Relaxed crystal structures

SrPt2As2 (I4/mmm), relaxed in r2SCAN:
{"group": "I4/mmm", "cell": {"a": 4.504, "c": 10.146}, "sites": [["Sr", "2a", 0, 0, 0], ["Pt", "4d", 0, 0.5, 0.25], ["As", "4e", 0, 0, 0.3656]]}

KPd2As2 (I4/mmm), relaxed in r2SCAN:
{"group": "I4/mmm", "cell": {"a": 4.326, "c": 12.013}, "sites": [["K", "2a", 0, 0, 0], ["Pd", "4d", 0, 0.5, 0.25], ["As", "4e", 0, 0, 0.3516]]}

BaAu2As2 (I4/mmm), relaxed in r2SCAN:
{"group": "I4/mmm", "cell": {"a": 4.768, "c": 10.322}, "sites": [["Ba", "2a", 0, 0, 0], ["Au", "4d", 0, 0.5, 0.25], ["As", "4e", 0, 0, 0.3776]]}

RaPd2As2 (I4/mmm), relaxed in r2SCAN:
{"group": "I4/mmm", "cell": {"a": 4.437, "c": 12.005}, "sites": [["Ra", "2a", 0, 0, 0], ["Pd", "4d", 0, 0.5, 0.25], ["As", "4e", 0, 0, 0.3487]]}

AcPd2As2 (I4/mmm), relaxed in r2SCAN:
{"group": "I4/mmm", "cell": {"a": 4.452, "c": 10.366}, "sites": [["Ac", "2a", 0, 0, 0], ["Pd", "4d", 0, 0.5, 0.25], ["As", "4e", 0, 0, 0.3762]]}
